Relaxed structures from a DFT study of H2Se adsorbed on Si0.5Ge0.5(100)-(2×1), with one H on each dimer atom

They can include metastable forms and reference structures, such as a clean host or a free molecule. Learned potentials proposed many of the starting structures, and made any amorphous part.

A slab (Ge28H26SeSi28), relaxed in r2SCAN+rVV10 with the first 32 atoms held:
83
Lattice="11.0667 0 0 0 11.0667 0 0 0 28" pbc="T T F"
H 3.598 0.842 5.015
H 9.121 0.841 5.006
H 4.704 1.916 5.021
H 10.257 1.954 5.036
H 0.807 3.582 5.037
H 6.372 3.599 5.017
H 1.93 4.685 5.029
H 7.483 4.721 5.046
H 9.133 6.326 5.044
H 3.584 6.371 5
H 4.724 7.489 5.036
H 10.237 7.505 5.044
H 0.831 9.102 5.049
H 6.342 9.119 5.042
H 1.928 10.234 5.017
H 7.467 10.225 5.018
Ge 2.767 0 5.959
Ge 8.3 0 5.959
Si 0 2.767 5.959
Ge 5.533 2.767 5.959
Ge 2.767 5.533 5.959
Si 8.3 5.533 5.959
Si 0 8.3 5.959
Si 5.533 8.3 5.959
Si 1.383 1.383 7.343
Ge 6.917 1.383 7.343
Si 4.15 4.15 7.343
Ge 9.683 4.15 7.343
Si 1.383 6.917 7.343
Si 6.917 6.917 7.343
Ge 4.15 9.683 7.343
Ge 9.683 9.683 7.343
Si 2.725 2.807 8.675
Si 0.051 5.512 8.703
Ge 5.532 5.534 8.721
Ge 2.753 8.277 8.741
Si 8.259 8.303 8.688
Si 5.55 11.047 8.714
Ge 11.064 0.045 8.76
Ge 8.332 2.741 8.786
Ge 4.118 1.385 9.985
Ge 9.667 6.899 9.985
Si 1.369 4.128 10.137
Si 6.932 4.163 10.058
Si 1.396 9.7 10.056
Si 9.716 1.4 10.228
Ge 4.16 6.918 10.222
Ge 6.906 9.666 10.169
Ge 5.536 2.775 11.365
Si 8.28 5.543 11.353
Ge 11.053 8.324 11.364
Si 2.768 11.056 11.354
Si 0.037 2.766 11.58
Ge 2.729 5.491 11.621
Si 5.536 8.304 11.638
Ge 8.341 11.06 11.633
Si 1.459 1.287 12.82
Ge 9.631 4.239 12.848
Si 6.989 6.837 12.837
Si 4.082 9.774 12.834
Ge 6.831 1.438 12.931
Ge 1.28 6.983 12.936
Si 9.78 9.61 12.909
Ge 4.232 4.077 12.954
Si 4.999 0.452 14.107
Ge 3.263 2.17 14.141
Si 6.075 5.078 14.116
Si 10.507 6.054 14.136
Ge 8.79 7.789 14.114
Ge 2.263 8.881 14.121
Si 0.507 10.594 14.07
Ge 7.781 3.322 14.158
H 2.629 5.411 15.446
H 5.347 0.038 15.498
H 5.742 5.495 15.507
H 10.828 5.659 15.537
H 8.362 8.159 15.542
H 0.165 11.005 15.464
H 2.832 2.493 15.582
H 8.192 2.98 15.598
H 2.668 8.552 15.568
Se 2.698 5.172 16.892
H 2.397 6.582 17.154

A slab (Ge28H26SeSi28), relaxed in r2SCAN+rVV10 with the first 32 atoms held:
83
Lattice="11.0667 0 0 0 11.0667 0 0 0 28" pbc="T T F"
H 3.598 0.842 5.015
H 9.121 0.841 5.006
H 4.704 1.916 5.021
H 10.257 1.954 5.036
H 0.807 3.582 5.037
H 6.372 3.599 5.017
H 1.93 4.685 5.029
H 7.483 4.721 5.046
H 9.133 6.326 5.044
H 3.584 6.371 5
H 4.724 7.489 5.036
H 10.237 7.505 5.044
H 0.831 9.102 5.049
H 6.342 9.119 5.042
H 1.928 10.234 5.017
H 7.467 10.225 5.018
Ge 2.767 0 5.959
Ge 8.3 0 5.959
Si 0 2.767 5.959
Ge 5.533 2.767 5.959
Ge 2.767 5.533 5.959
Si 8.3 5.533 5.959
Si 0 8.3 5.959
Si 5.533 8.3 5.959
Si 1.383 1.383 7.343
Ge 6.917 1.383 7.343
Si 4.15 4.15 7.343
Ge 9.683 4.15 7.343
Si 1.383 6.917 7.343
Si 6.917 6.917 7.343
Ge 4.15 9.683 7.343
Ge 9.683 9.683 7.343
Si 2.725 2.806 8.674
Si 0.049 5.513 8.703
Ge 5.534 5.532 8.72
Ge 2.752 8.279 8.742
Si 8.259 8.305 8.688
Si 5.552 11.047 8.714
Ge 11.063 0.045 8.761
Ge 8.333 2.738 8.787
Ge 4.121 1.385 9.984
Ge 9.666 6.903 9.986
Si 1.364 4.125 10.132
Si 6.933 4.159 10.059
Si 1.391 9.7 10.057
Si 9.712 1.394 10.233
Ge 4.164 6.921 10.218
Ge 6.914 9.674 10.172
Si 2.769 11.057 11.349
Ge 5.541 2.768 11.369
Si 8.28 5.543 11.351
Ge 11.044 8.331 11.371
Si 0.033 2.76 11.579
Ge 2.727 5.49 11.604
Si 5.543 8.311 11.631
Ge 8.343 11.061 11.657
Si 1.46 1.284 12.817
Ge 9.63 4.237 12.846
Si 6.991 6.843 12.832
Si 4.088 9.777 12.826
Ge 4.22 4.077 12.935
Ge 1.287 6.981 12.915
Si 9.782 9.61 12.941
Ge 6.83 1.44 12.957
Si 4.981 0.459 14.111
Ge 3.252 2.184 14.139
Si 6.049 5.095 14.097
Si 10.53 6.042 14.127
Ge 8.801 7.766 14.121
Ge 2.285 8.859 14.108
Si 0.54 10.575 14.07
Ge 7.761 3.353 14.155
H 5.297 0.034 15.505
H 5.707 5.508 15.491
H 10.87 5.642 15.525
H 0.265 10.98 15.481
H 2.823 2.526 15.575
H 8.161 3.075 15.615
H 8.362 8.094 15.556
H 2.685 8.521 15.554
Se 8.692 0.394 16.376
H 7.317 0.469 16.879
H 8.827 10.085 16.869

A slab (Ge28H26SeSi28), relaxed in r2SCAN+rVV10 with the first 32 atoms held:
83
Lattice="11.0667 0 0 0 11.0667 0 0 0 28" pbc="T T F"
H 3.598 0.842 5.015
H 9.121 0.841 5.006
H 4.704 1.916 5.021
H 10.257 1.954 5.036
H 0.807 3.582 5.037
H 6.372 3.599 5.017
H 1.93 4.685 5.029
H 7.483 4.721 5.046
H 9.133 6.326 5.044
H 3.584 6.371 5
H 4.724 7.489 5.036
H 10.237 7.505 5.044
H 0.831 9.102 5.049
H 6.342 9.119 5.042
H 1.928 10.234 5.017
H 7.467 10.225 5.018
Ge 2.767 0 5.959
Ge 8.3 0 5.959
Si 0 2.767 5.959
Ge 5.533 2.767 5.959
Ge 2.767 5.533 5.959
Si 8.3 5.533 5.959
Si 0 8.3 5.959
Si 5.533 8.3 5.959
Si 1.383 1.383 7.343
Ge 6.917 1.383 7.343
Si 4.15 4.15 7.343
Ge 9.683 4.15 7.343
Si 1.383 6.917 7.343
Si 6.917 6.917 7.343
Ge 4.15 9.683 7.343
Ge 9.683 9.683 7.343
Si 2.724 2.806 8.675
Si 0.049 5.513 8.703
Ge 5.534 5.535 8.721
Ge 2.755 8.278 8.742
Si 8.257 8.303 8.688
Si 5.549 11.046 8.714
Ge 11.065 0.045 8.76
Ge 8.332 2.741 8.787
Ge 4.117 1.382 9.985
Ge 9.663 6.899 9.986
Si 1.368 4.128 10.134
Si 6.934 4.165 10.06
Si 1.397 9.702 10.055
Si 9.715 1.398 10.228
Ge 4.165 6.921 10.223
Ge 6.903 9.664 10.171
Ge 5.535 2.775 11.36
Si 8.279 5.544 11.36
Ge 11.052 8.324 11.357
Si 2.769 11.056 11.359
Si 0.037 2.765 11.577
Ge 2.73 5.494 11.613
Si 5.537 8.305 11.649
Ge 8.339 11.056 11.632
Si 1.457 1.289 12.819
Ge 9.635 4.238 12.85
Si 4.077 9.773 12.848
Ge 6.829 1.436 12.927
Ge 4.226 4.076 12.942
Si 6.993 6.839 12.854
Ge 1.286 6.989 12.922
Si 9.779 9.606 12.906
Si 4.992 0.465 14.108
Ge 3.255 2.183 14.142
Si 6.07 5.065 14.109
Si 10.529 6.049 14.131
Ge 8.808 7.783 14.126
Ge 2.25 8.88 14.127
Si 0.501 10.596 14.065
Ge 7.782 3.317 14.154
H 5.35 0.066 15.501
H 5.725 5.452 15.509
H 10.872 5.651 15.527
H 0.155 11.008 15.458
H 2.832 2.524 15.579
H 8.186 2.976 15.598
H 8.392 8.156 15.554
H 5.42 8.287 15.617
H 2.631 8.539 15.574
Se 5.451 7.962 17.046
H 5.007 9.317 17.38

A slab (Ge28H26SeSi28), relaxed in r2SCAN+rVV10 with the first 32 atoms held:
83
Lattice="11.0667 0 0 0 11.0667 0 0 0 28" pbc="T T F"
H 3.598 0.842 5.015
H 9.121 0.841 5.006
H 4.704 1.916 5.021
H 10.257 1.954 5.036
H 0.807 3.582 5.037
H 6.372 3.599 5.017
H 1.93 4.685 5.029
H 7.483 4.721 5.046
H 9.133 6.326 5.044
H 3.584 6.371 5
H 4.724 7.489 5.036
H 10.237 7.505 5.044
H 0.831 9.102 5.049
H 6.342 9.119 5.042
H 1.928 10.234 5.017
H 7.467 10.225 5.018
Ge 2.767 0 5.959
Ge 8.3 0 5.959
Si 0 2.767 5.959
Ge 5.533 2.767 5.959
Ge 2.767 5.533 5.959
Si 8.3 5.533 5.959
Si 0 8.3 5.959
Si 5.533 8.3 5.959
Si 1.383 1.383 7.343
Ge 6.917 1.383 7.343
Si 4.15 4.15 7.343
Ge 9.683 4.15 7.343
Si 1.383 6.917 7.343
Si 6.917 6.917 7.343
Ge 4.15 9.683 7.343
Ge 9.683 9.683 7.343
Si 2.725 2.808 8.674
Si 0.051 5.513 8.703
Ge 5.533 5.533 8.72
Ge 2.755 8.276 8.741
Si 8.26 8.303 8.688
Si 5.55 11.047 8.714
Ge 11.064 0.045 8.76
Ge 8.332 2.741 8.787
Ge 4.12 1.387 9.983
Ge 9.667 6.899 9.987
Si 1.369 4.129 10.137
Si 6.932 4.163 10.06
Si 1.395 9.698 10.054
Si 9.716 1.399 10.228
Ge 4.162 6.916 10.222
Ge 6.907 9.665 10.168
Si 2.77 11.056 11.347
Ge 5.533 2.777 11.369
Si 8.28 5.543 11.355
Ge 11.056 8.322 11.366
Si 0.036 2.767 11.578
Ge 2.731 5.49 11.623
Si 5.539 8.301 11.637
Ge 8.341 11.059 11.632
Si 1.458 1.285 12.812
Ge 9.632 4.239 12.85
Si 6.99 6.835 12.842
Si 4.086 9.775 12.825
Ge 6.833 1.439 12.93
Ge 1.285 6.982 12.939
Si 9.778 9.607 12.908
Ge 4.229 4.078 12.963
Si 5.003 0.449 14.102
Ge 3.263 2.16 14.137
Si 6.074 5.077 14.123
Si 10.515 6.051 14.14
Ge 8.794 7.785 14.119
Ge 2.264 8.89 14.11
Si 0.504 10.597 14.064
Ge 7.781 3.322 14.16
H 5.346 0.033 15.494
H 5.74 5.495 15.514
H 10.842 5.65 15.538
H 8.367 8.159 15.546
H 0.169 11.007 15.459
H 2.828 2.454 15.581
H 8.194 2.974 15.6
H 2.674 8.592 15.564
H 2.464 4.767 15.875
H 2.633 6.754 16.49
Se 2.741 5.445 17.143
